Relaxed structures from a DFT study of interstitial H at the intrinsic stacking fault on (111) in AlN (F-43m)

They can include metastable forms and reference structures, such as a clean host or a free molecule. Learned potentials proposed many of the starting structures, and made any amorphous part.

A guest at one site (Al132HN132, charge +1), relaxed in r2SCAN:
265
Lattice="9.2705 -5.3523 0 0 10.7047 0 0 0 27.7095" pbc="T T T"
Al 4.637 -2.675 0.026
Al 7.728 -2.675 0.027
Al 0.002 0.002 0.026
Al 3.093 0.002 0.026
Al 6.183 0.001 0.026
Al 1.548 2.678 0.026
Al 4.639 2.679 0.025
Al 7.727 2.678 0.024
Al 0.002 5.354 0.026
Al 3.092 5.355 0.026
Al 6.182 5.354 0.024
Al 1.546 8.031 0.027
N 4.635 -2.676 1.916
N 7.726 -2.676 1.916
N 0 0.001 1.915
N 3.09 0.001 1.916
N 6.18 0.001 1.915
N 1.545 2.677 1.916
N 4.636 2.677 1.914
N 7.725 2.677 1.914
N 0 5.353 1.916
N 3.09 5.353 1.915
N 6.18 5.353 1.914
N 1.545 8.03 1.916
Al 6.18 -3.568 2.546
Al 1.545 -0.891 2.546
Al 4.635 -0.892 2.546
Al 7.725 -0.892 2.546
Al 0 1.785 2.546
Al 3.09 1.785 2.546
Al 6.18 1.785 2.546
Al 1.545 4.461 2.546
Al 4.635 4.461 2.546
Al 7.725 4.461 2.545
Al -0.001 7.137 2.546
Al 3.09 7.137 2.546
N 9.268 -3.569 4.439
N 4.633 -0.893 4.439
N 7.723 -0.893 4.439
N 3.088 1.784 4.439
N 6.178 1.783 4.438
N 9.268 1.784 4.438
N 1.543 4.46 4.439
N 4.633 4.46 4.438
N 7.723 4.46 4.438
N 3.088 7.136 4.439
N 6.178 7.136 4.438
N 1.543 9.812 4.439
Al 6.178 -1.785 5.065
Al 9.268 -1.785 5.066
Al 1.543 0.891 5.066
Al 4.633 0.891 5.066
Al 7.723 0.891 5.065
Al 3.088 3.568 5.066
Al 6.178 3.567 5.065
Al 9.268 3.568 5.065
Al 1.542 6.244 5.065
Al 4.633 6.244 5.065
Al 7.723 6.243 5.065
Al 3.088 8.92 5.066
N 6.176 -1.786 6.961
N 9.266 -1.786 6.961
N 1.541 0.89 6.962
N 4.63 0.89 6.961
N 7.721 0.89 6.961
N 3.085 3.566 6.961
N 6.175 3.566 6.961
N 9.266 3.567 6.961
N 1.54 6.243 6.961
N 4.631 6.243 6.961
N 7.721 6.242 6.961
N 3.085 8.919 6.961
Al 7.721 -2.679 7.585
Al 3.085 -0.002 7.585
Al 6.176 -0.002 7.584
Al 9.266 -0.002 7.584
Al 1.54 2.674 7.585
Al 4.63 2.674 7.585
Al 7.72 2.674 7.584
Al 3.085 5.35 7.584
Al 6.175 5.35 7.584
Al 9.266 5.35 7.585
Al 1.54 8.027 7.585
Al 4.63 8.027 7.584
N 7.719 -2.68 9.484
N 3.083 -0.003 9.485
N 6.174 -0.003 9.482
N 9.264 -0.004 9.482
N 1.538 2.673 9.485
N 4.628 2.673 9.484
N 7.718 2.672 9.482
N 3.083 5.349 9.482
N 6.173 5.349 9.482
N 9.264 5.349 9.485
N 1.538 8.026 9.484
N 4.628 8.026 9.482
Al 9.264 -3.572 10.105
Al 4.629 -0.895 10.102
Al 7.718 -0.895 10.102
Al 3.083 1.781 10.106
Al 6.173 1.78 10.103
Al 9.263 1.78 10.102
Al 1.539 4.458 10.102
Al 4.628 4.457 10.103
Al 7.717 4.456 10.101
Al 3.083 7.133 10.102
Al 6.173 7.133 10.101
Al 1.538 9.81 10.105
N 9.262 -3.573 12.009
N 4.627 -0.896 12.004
N 7.716 -0.896 12.002
N 3.08 1.779 12.01
N 6.171 1.779 12.004
N 9.261 1.778 12.002
N 1.537 4.457 12.004
N 4.626 4.456 12.004
N 7.715 4.455 12.002
N 3.082 7.131 12.002
N 6.17 7.133 12.002
N 1.536 9.809 12.009
Al 6.172 -1.789 12.62
Al 9.261 -1.785 12.617
Al 1.536 0.888 12.625
Al 4.628 0.887 12.622
Al 7.716 0.887 12.621
Al 3.081 3.565 12.622
Al 6.17 3.563 12.621
Al 9.258 3.561 12.616
Al 1.536 6.241 12.62
Al 4.626 6.24 12.621
Al 7.712 6.238 12.616
Al 3.084 8.914 12.617
N 6.171 -1.789 14.513
N 9.258 -1.783 14.509
N 1.533 0.886 14.53
N 4.625 0.886 14.517
N 7.714 0.887 14.513
N 3.079 3.564 14.517
N 6.169 3.562 14.513
N 9.255 3.559 14.508
N 1.535 6.24 14.513
N 4.625 6.238 14.513
N 7.709 6.237 14.508
N 3.084 8.911 14.509
Al 9.243 -3.564 15.095
Al 4.627 -0.9 15.118
Al 7.712 -0.894 15.12
Al 3.087 1.783 15.111
Al 6.172 1.78 15.119
Al 9.259 1.775 15.118
Al 1.533 4.458 15.118
Al 4.627 4.456 15.119
Al 7.713 4.454 15.116
Al 3.081 7.127 15.12
Al 6.166 7.132 15.118
Al 1.535 9.788 15.095
N 9.24 -3.563 16.995
N 4.624 -0.899 17.013
N 7.713 -0.895 17.014
N 3.07 1.773 17.024
N 6.168 1.78 17.014
N 9.26 1.776 17.012
N 1.533 4.455 17.013
N 4.625 4.453 17.014
N 7.717 4.456 17.011
N 3.081 7.128 17.014
N 6.168 7.132 17.012
N 1.533 9.785 16.995
Al 1.492 0.862 17.455
Al 6.172 -1.789 17.625
Al 9.257 -1.778 17.621
Al 4.637 0.878 17.617
Al 7.715 0.889 17.623
Al 3.078 3.578 17.617
Al 6.171 3.564 17.624
Al 9.255 3.554 17.615
Al 1.536 6.241 17.625
Al 4.627 6.238 17.623
Al 7.705 6.239 17.615
Al 3.088 8.907 17.622
H 2.461 1.422 19.088
N 7.751 -4.453 19.518
N 6.176 -1.783 19.525
N 9.253 -1.769 19.527
N 1.633 0.943 19.489
N 4.62 0.888 19.528
N 7.721 0.905 19.523
N 3.078 3.558 19.528
N 6.182 3.57 19.523
N 1.544 6.241 19.525
N 4.643 6.236 19.523
N 0.018 8.94 19.518
N 3.094 8.899 19.527
Al 7.715 -2.668 20.162
Al 3.173 -0.09 20.225
Al 6.189 0.002 20.159
Al 9.26 0.021 20.161
Al 4.644 2.682 20.167
Al 7.728 2.685 20.156
Al 1.508 2.795 20.225
Al 9.254 5.344 20.156
Al 3.095 5.36 20.159
Al 6.188 5.351 20.156
Al 1.546 8.017 20.162
Al 4.648 8.01 20.161
N 0.026 0.016 22.026
N 6.184 0.004 22.049
N 7.735 2.685 22.045
N 3.095 5.355 22.049
N 6.192 5.357 22.045
N 4.641 -2.674 22.051
N 7.729 -2.673 22.05
N 3.1 -0.004 22.072
N 1.546 2.688 22.072
N 4.64 2.68 22.051
N 0.003 5.357 22.051
N 1.549 8.031 22.05
Al 6.185 -3.567 22.69
Al 9.268 -3.559 22.697
Al 4.655 -0.898 22.706
Al 7.73 -0.888 22.69
Al 3.101 1.791 22.697
Al 6.189 1.79 22.687
Al 1.549 4.481 22.706
Al 4.644 4.466 22.687
Al 7.735 4.467 22.681
Al 0.003 7.141 22.69
Al 3.095 7.139 22.69
Al 1.551 9.807 22.697
N 6.184 -3.566 24.576
N 1.548 -0.889 24.577
N 4.642 -0.89 24.584
N 7.73 -0.89 24.576
N 0.004 1.786 24.577
N 3.095 1.787 24.578
N 6.186 1.788 24.573
N 1.549 4.466 24.584
N 4.641 4.464 24.573
N 7.735 4.466 24.567
N 0.003 7.14 24.576
N 3.093 7.14 24.576
Al 7.728 -4.458 25.214
Al 3.094 -1.782 25.216
Al 6.187 -1.783 25.217
Al 1.549 0.895 25.216
Al 4.642 0.896 25.215
Al 7.729 0.895 25.213
Al 0.003 3.572 25.216
Al 3.096 3.573 25.215
Al 6.187 3.573 25.208
Al 4.639 6.248 25.213
Al 1.548 6.251 25.217
Al 0.003 8.923 25.214
N 7.728 -4.459 27.1
N 3.092 -1.782 27.102
N 6.183 -1.783 27.103
N 1.548 0.894 27.101
N 4.638 0.895 27.101
N 7.727 0.894 27.1
N 0.002 3.57 27.102
N 3.093 3.571 27.101
N 6.184 3.571 27.096
N 1.547 6.248 27.103
N 4.637 6.247 27.1
N 0.002 8.923 27.1

A guest at one site (Al132HN132, charge +1), relaxed in r2SCAN:
265
Lattice="9.2705 -5.3523 0 0 10.7047 0 0 0 27.7095" pbc="T T T"
Al 4.636 -2.676 0.015
Al 7.726 -2.676 0.016
Al 0 0.001 0.018
Al 3.09 0 0.016
Al 6.18 0.001 0.014
Al 1.544 2.677 0.016
Al 4.634 2.676 0.015
Al 7.725 2.677 0.016
Al 0 5.354 0.015
Al 3.09 5.353 0.014
Al 6.181 5.353 0.016
Al 1.545 8.03 0.016
N 4.637 -2.677 1.916
N 7.726 -2.676 1.918
N 0 0.001 1.92
N 3.089 0 1.918
N 6.18 0.001 1.914
N 1.544 2.676 1.918
N 4.633 2.676 1.917
N 7.725 2.678 1.918
N 0 5.355 1.917
N 3.09 5.353 1.914
N 6.181 5.352 1.918
N 1.545 8.03 1.918
Al 6.182 -3.569 2.535
Al 1.545 -0.891 2.537
Al 4.636 -0.892 2.532
Al 7.725 -0.891 2.532
Al 0 1.785 2.537
Al 3.088 1.784 2.535
Al 6.179 1.785 2.532
Al 1.545 4.462 2.532
Al 4.634 4.46 2.532
Al 7.725 4.461 2.537
Al 0 7.139 2.535
Al 3.091 7.137 2.532
N 6.184 -3.57 4.442
N 1.544 -0.891 4.445
N 4.635 -0.892 4.434
N 7.725 -0.891 4.434
N 0 1.783 4.445
N 3.086 1.783 4.442
N 6.18 1.785 4.434
N 1.545 4.461 4.434
N 4.635 4.461 4.434
N 7.727 4.462 4.445
N 0 7.141 4.442
N 3.09 7.137 4.434
Al 6.18 -1.782 5.049
Al 4.636 0.892 5.049
Al 7.724 0.892 5.049
Al 3.09 3.57 5.049
Al 1.546 6.244 5.049
Al 4.634 6.245 5.049
Al 7.726 -4.46 5.058
Al 3.093 -1.785 5.051
Al 1.544 0.892 5.058
Al 0 3.572 5.051
Al 6.177 3.567 5.051
Al 0 8.922 5.058
N 7.732 -4.464 6.985
N 3.09 -1.784 6.954
N 6.179 -1.783 6.951
N 1.538 0.889 6.985
N 4.636 0.894 6.951
N 7.726 0.891 6.951
N 0 3.569 6.954
N 3.092 3.569 6.951
N 6.18 3.569 6.954
N 1.544 6.244 6.951
N 4.634 6.246 6.951
N 0 8.929 6.985
Al 0 0.001 7.549
Al 4.636 -2.676 7.573
Al 7.721 -2.662 7.569
Al 3.103 -0.002 7.569
Al 6.18 0.001 7.57
Al 1.549 2.69 7.569
Al 4.634 2.676 7.573
Al 7.716 2.667 7.569
Al 0 5.354 7.573
Al 3.09 5.353 7.57
Al 6.167 5.35 7.569
Al 1.554 8.019 7.569
N 4.636 -2.676 9.473
N 7.713 -2.658 9.467
N 3.112 0.003 9.467
N 6.18 0.001 9.468
N 1.558 2.694 9.467
N 4.634 2.676 9.473
N 7.716 2.657 9.467
N 0 5.354 9.473
N 3.09 5.353 9.468
N 6.159 5.355 9.467
N 1.554 8.009 9.467
N 0 0.001 9.592
Al 6.174 -3.564 10.106
Al 1.671 -0.964 10.105
Al 4.656 -0.897 10.105
Al 7.719 -0.871 10.105
Al 3.096 1.788 10.106
Al 6.165 1.769 10.105
Al 0 1.93 10.105
Al 7.6 4.388 10.105
Al 1.551 4.481 10.105
Al 4.614 4.456 10.105
Al 0 7.13 10.106
Al 3.105 7.122 10.105
H 0 0.001 10.63
N 6.178 -3.567 11.994
N 1.542 -0.889 11.979
N 4.634 -0.891 11.995
N 7.725 -0.892 11.995
N 0 1.781 11.979
N 3.092 1.786 11.994
N 6.181 1.785 11.995
N 1.545 4.46 11.995
N 4.636 4.461 11.995
N 7.729 4.463 11.979
N 0 7.135 11.994
N 3.089 7.138 11.995
Al 7.713 -4.453 12.637
Al 3.097 -1.788 12.639
Al 6.18 -1.782 12.635
Al 1.557 0.9 12.637
Al 4.637 0.893 12.635
Al 7.725 0.891 12.635
Al 0 3.577 12.639
Al 3.091 3.57 12.635
Al 6.173 3.565 12.639
Al 1.546 6.244 12.635
Al 4.634 6.245 12.635
Al 0 8.907 12.637
N 7.726 -4.46 14.508
N 3.088 -1.782 14.511
N 6.18 -1.784 14.511
N 1.544 0.892 14.508
N 4.635 0.893 14.511
N 7.726 0.892 14.511
N 0 3.566 14.511
N 3.09 3.569 14.511
N 6.182 3.57 14.511
N 1.545 6.245 14.511
N 4.635 6.245 14.511
N 0 8.922 14.508
Al 6.179 -3.567 15.141
Al 1.545 -0.891 15.143
Al 4.636 -0.891 15.141
Al 7.724 -0.892 15.141
Al 0 1.784 15.143
Al 3.091 1.785 15.141
Al 6.181 1.784 15.141
Al 1.546 4.461 15.141
Al 4.635 4.462 15.141
Al 7.726 4.461 15.143
Al 0 7.136 15.141
Al 3.09 7.136 15.141
N 6.181 -3.568 17.019
N 1.545 -0.891 17.019
N 4.635 -0.892 17.019
N 7.726 -0.892 17.019
N 0 1.784 17.019
N 3.089 1.784 17.019
N 6.18 1.785 17.019
N 1.545 4.461 17.019
N 4.635 4.461 17.019
N 7.726 4.461 17.019
N 0 7.138 17.019
N 3.09 7.137 17.019
Al 7.725 -4.46 17.647
Al 3.09 -1.784 17.646
Al 6.18 -1.784 17.645
Al 1.545 0.893 17.647
Al 4.635 0.893 17.645
Al 7.725 0.893 17.645
Al 0 3.569 17.646
Al 3.09 3.569 17.645
Al 6.18 3.569 17.646
Al 1.545 6.245 17.645
Al 4.635 6.245 17.645
Al 0 8.921 17.647
N 7.725 -4.46 19.535
N 3.09 -1.783 19.535
N 6.18 -1.784 19.534
N 1.545 0.893 19.535
N 4.635 0.893 19.534
N 7.725 0.893 19.534
N 0 3.569 19.535
N 3.09 3.569 19.534
N 6.18 3.569 19.535
N 1.545 6.245 19.534
N 4.635 6.245 19.534
N 0 8.921 19.535
Al 4.635 -2.676 20.167
Al 7.725 -2.675 20.167
Al 0 0.001 20.168
Al 3.09 0.001 20.167
Al 6.18 0.001 20.167
Al 1.545 2.677 20.167
Al 4.635 2.677 20.167
Al 7.725 2.677 20.167
Al 0 5.353 20.167
Al 3.09 5.353 20.167
Al 6.18 5.353 20.167
Al 1.545 8.029 20.167
N 4.635 -2.676 22.059
N 7.725 -2.676 22.059
N 0 0.001 22.059
N 3.09 0 22.059
N 6.18 0.001 22.059
N 1.545 2.677 22.059
N 4.635 2.677 22.059
N 7.725 2.677 22.059
N 0 5.353 22.059
N 3.09 5.353 22.059
N 6.18 5.353 22.059
N 1.545 8.029 22.059
Al 6.18 -3.568 22.687
Al 1.545 -0.892 22.687
Al 4.635 -0.892 22.687
Al 7.725 -0.891 22.687
Al 0 1.785 22.687
Al 3.09 1.785 22.687
Al 6.18 1.785 22.687
Al 1.545 4.461 22.687
Al 4.635 4.461 22.687
Al 7.725 4.461 22.687
Al 0 7.137 22.687
Al 3.09 7.137 22.687
N 6.181 -3.568 24.582
N 1.545 -0.892 24.582
N 4.635 -0.892 24.582
N 7.725 -0.891 24.582
N 0 1.785 24.582
N 3.09 1.785 24.582
N 6.18 1.785 24.582
N 1.545 4.461 24.582
N 4.635 4.461 24.582
N 7.725 4.461 24.582
N 0 7.137 24.582
N 3.09 7.137 24.582
Al 7.725 -4.46 25.207
Al 3.09 -1.784 25.207
Al 6.181 -1.784 25.206
Al 1.545 0.893 25.207
Al 4.635 0.892 25.206
Al 7.725 0.893 25.206
Al 0 3.569 25.207
Al 3.09 3.569 25.206
Al 6.18 3.569 25.207
Al 1.545 6.245 25.206
Al 4.635 6.245 25.206
Al 0 8.921 25.207
N 7.726 -4.46 27.105
N 3.091 -1.784 27.105
N 6.181 -1.784 27.104
N 1.545 0.892 27.105
N 4.634 0.892 27.104
N 7.725 0.893 27.104
N 0 3.569 27.105
N 3.089 3.569 27.104
N 6.18 3.569 27.105
N 1.545 6.246 27.104
N 4.636 6.245 27.104
N 0 8.922 27.105

A guest at one site (Al132HN132, charge +1), relaxed in r2SCAN:
265
Lattice="9.2705 -5.3523 0 0 10.7047 0 0 0 27.7095" pbc="T T T"
Al 4.638 -2.678 0.017
Al 7.728 -2.677 0.018
Al 0.003 -0.001 0.017
Al 3.093 -0.001 0.017
Al 6.183 -0.001 0.017
Al 1.547 2.675 0.017
Al 4.638 2.675 0.017
Al 7.728 2.675 0.017
Al 0.002 5.351 0.018
Al 3.092 5.351 0.017
Al 6.183 5.351 0.017
Al 1.547 8.027 0.017
N 4.639 -2.679 1.915
N 7.729 -2.678 1.916
N 0.005 -0.002 1.914
N 3.095 -0.003 1.915
N 6.185 -0.003 1.915
N 1.549 2.674 1.915
N 4.64 2.674 1.915
N 7.73 2.674 1.915
N 0.004 5.35 1.916
N 3.094 5.349 1.914
N 6.185 5.35 1.915
N 1.549 8.026 1.915
Al 6.185 -3.571 2.535
Al 1.55 -0.895 2.534
Al 4.64 -0.895 2.534
Al 7.73 -0.895 2.536
Al 0.004 1.782 2.535
Al 3.095 1.782 2.534
Al 6.185 1.782 2.534
Al 1.549 4.458 2.535
Al 4.64 4.458 2.534
Al 7.731 4.458 2.534
Al 0.005 7.134 2.535
Al 3.095 7.133 2.534
N 6.186 -3.572 4.436
N 1.552 -0.896 4.435
N 4.641 -0.897 4.435
N 7.731 -0.895 4.437
N 0.006 1.781 4.436
N 3.096 1.781 4.435
N 6.187 1.781 4.435
N 1.551 4.456 4.436
N 4.642 4.456 4.435
N 7.734 4.458 4.434
N 0.006 7.133 4.436
N 3.096 7.13 4.434
Al 1.551 0.889 5.049
Al 4.643 0.888 5.047
Al 3.096 3.565 5.049
Al 6.19 3.567 5.047
Al 3.097 8.913 5.047
Al 7.732 -4.463 5.053
Al 6.186 -1.788 5.053
Al 7.732 0.889 5.053
Al 0.005 3.565 5.052
Al 1.551 6.24 5.053
Al 4.642 6.24 5.052
Al 0.007 8.917 5.052
N 6.196 3.568 6.95
N 3.098 8.908 6.95
N 7.735 -4.463 6.956
N 6.187 -1.789 6.957
N 1.554 0.888 6.956
N 4.643 0.888 6.953
N 7.733 0.889 6.957
N 0.007 3.564 6.958
N 3.098 3.563 6.956
N 1.552 6.238 6.956
N 4.644 6.238 6.956
N 0.01 8.917 6.956
Al 3.098 -0.018 7.548
Al 4.655 2.678 7.548
Al 7.732 -2.68 7.573
Al 6.19 -0.005 7.571
Al 1.549 2.674 7.562
Al 7.737 2.673 7.571
Al 0.007 5.349 7.573
Al 3.099 5.349 7.571
Al 6.191 5.35 7.572
Al 1.552 8.021 7.572
Al 4.644 8.02 7.571
Al 0.007 10.699 7.571
N 7.736 -2.68 9.478
N 0.009 -0.006 9.476
N 3.101 -0.023 9.459
N 6.187 -0.004 9.477
N 1.565 2.665 9.487
N 4.661 2.679 9.459
N 7.735 2.673 9.476
N 0.009 5.345 9.478
N 3.099 5.348 9.476
N 6.19 5.35 9.476
N 1.552 8.022 9.476
N 4.643 8.021 9.476
Al 3.14 1.756 9.952
Al 6.188 -3.571 10.096
Al 9.268 -3.581 10.091
Al 4.648 -0.905 10.089
Al 7.733 -0.896 10.098
Al 6.198 1.78 10.089
Al 1.555 4.469 10.091
Al 4.646 4.466 10.093
Al 7.732 4.457 10.098
Al 0.006 7.131 10.096
Al 3.097 7.133 10.098
Al 1.546 9.801 10.093
H 2.159 2.322 11.59
N 6.182 -3.554 11.995
N 4.613 -0.872 11.991
N 7.722 -0.89 11.997
N 0.015 1.781 12.002
N 2.999 1.837 11.961
N 6.152 1.793 11.991
N 9.259 1.776 11.995
N 1.555 4.449 12.002
N 4.651 4.476 11.997
N 7.728 4.464 11.998
N 3.089 7.133 11.998
N 1.539 9.791 11.997
Al 6.175 -1.774 12.628
Al 9.26 -1.778 12.643
Al 4.651 0.883 12.631
Al 7.714 0.892 12.628
Al 9.256 3.55 12.632
Al 6.188 3.579 12.634
Al 7.715 6.249 12.631
Al 1.536 6.252 12.631
Al 4.644 6.266 12.632
Al 3.085 8.909 12.634
Al 1.458 0.798 12.699
Al 3.128 3.691 12.699
N 7.721 -4.454 14.511
N 6.168 -1.774 14.508
N 9.265 -1.781 14.519
N 1.535 0.887 14.538
N 4.607 0.909 14.49
N 7.71 0.897 14.508
N 3.09 3.579 14.538
N 6.175 3.575 14.513
N 9.265 3.57 14.512
N 1.537 6.245 14.511
N 4.631 6.248 14.512
N 3.082 8.922 14.513
Al 6.174 -3.559 15.141
Al 4.623 -0.888 15.138
Al 7.714 -0.886 15.142
Al 6.17 1.793 15.138
Al 9.26 1.785 15.141
Al 7.722 4.465 15.143
Al 3.084 7.137 15.143
Al 9.254 -3.561 15.156
Al 3.077 1.792 15.159
Al 1.53 4.471 15.156
Al 4.644 4.474 15.161
Al 1.538 9.798 15.161
N 6.174 -3.563 17.018
N 9.264 -3.564 17.027
N 4.628 -0.884 17.015
N 7.719 -0.888 17.018
N 3.082 1.789 17.027
N 6.169 1.787 17.015
N 9.263 1.787 17.018
N 1.538 4.464 17.027
N 4.632 4.466 17.03
N 7.72 4.464 17.02
N 3.084 7.14 17.02
N 1.539 9.813 17.03
Al 6.174 -1.779 17.647
Al 7.717 0.895 17.647
Al 3.086 -1.782 17.652
Al 9.262 -1.779 17.654
Al 1.537 0.894 17.656
Al 4.629 0.896 17.653
Al 3.084 3.574 17.656
Al 6.176 3.57 17.652
Al 9.262 3.569 17.652
Al 7.717 6.247 17.651
Al 1.538 6.25 17.651
Al 4.63 6.251 17.653
N 3.087 -1.781 19.537
N 6.175 -1.781 19.534
N 9.265 -1.781 19.538
N 1.54 0.895 19.54
N 4.631 0.895 19.537
N 7.72 0.895 19.534
N 3.086 3.571 19.54
N 6.176 3.569 19.537
N 9.265 3.57 19.538
N 1.541 6.248 19.537
N 4.631 6.248 19.538
N 7.72 6.246 19.537
Al 4.632 -2.673 20.172
Al 7.72 -2.674 20.171
Al 3.086 0.002 20.173
Al 6.176 0.002 20.171
Al 9.266 0.003 20.171
Al 1.54 2.679 20.173
Al 4.631 2.679 20.173
Al 7.721 2.678 20.172
Al 3.086 5.356 20.173
Al 6.176 5.354 20.172
Al 9.265 5.354 20.173
Al 1.541 8.032 20.172
N 9.268 -5.351 22.061
N 4.633 -2.675 22.06
N 7.723 -2.675 22.059
N 3.088 0.001 22.061
N 6.178 0.001 22.059
N 9.268 0.002 22.059
N 1.542 2.678 22.061
N 4.633 2.677 22.061
N 7.723 2.677 22.06
N 3.088 5.354 22.061
N 6.178 5.353 22.06
N 1.543 8.03 22.06
Al 6.178 -3.567 22.691
Al 9.268 -3.567 22.691
Al 1.543 -0.891 22.691
Al 4.633 -0.891 22.691
Al 7.723 -0.891 22.69
Al 3.088 1.785 22.691
Al 6.178 1.785 22.691
Al 9.269 1.785 22.691
Al 1.543 4.462 22.691
Al 4.633 4.461 22.691
Al 7.723 4.461 22.691
Al 3.088 7.138 22.691
N 6.18 -3.568 24.582
N 1.545 -0.892 24.582
N 4.635 -0.892 24.582
N 7.725 -0.892 24.582
N 0 1.784 24.582
N 3.09 1.784 24.582
N 6.18 1.784 24.582
N 1.545 4.46 24.582
N 4.635 4.46 24.582
N 7.725 4.46 24.582
N 0 7.137 24.582
N 3.09 7.137 24.582
Al 7.725 -4.46 25.209
Al 3.09 -1.784 25.209
Al 6.181 -1.784 25.209
Al 1.545 0.892 25.209
Al 4.635 0.892 25.209
Al 7.726 0.892 25.209
Al 0 3.568 25.209
Al 3.09 3.568 25.209
Al 6.18 3.568 25.209
Al 1.545 6.244 25.209
Al 4.635 6.244 25.209
Al 0 8.92 25.209
N 7.727 -4.461 27.104
N 3.092 -1.785 27.104
N 6.182 -1.785 27.104
N 1.547 0.891 27.103
N 4.637 0.891 27.103
N 7.728 0.891 27.104
N 0.002 3.567 27.104
N 3.092 3.567 27.103
N 6.182 3.567 27.104
N 1.547 6.243 27.104
N 4.637 6.243 27.104
N 0.002 8.919 27.104
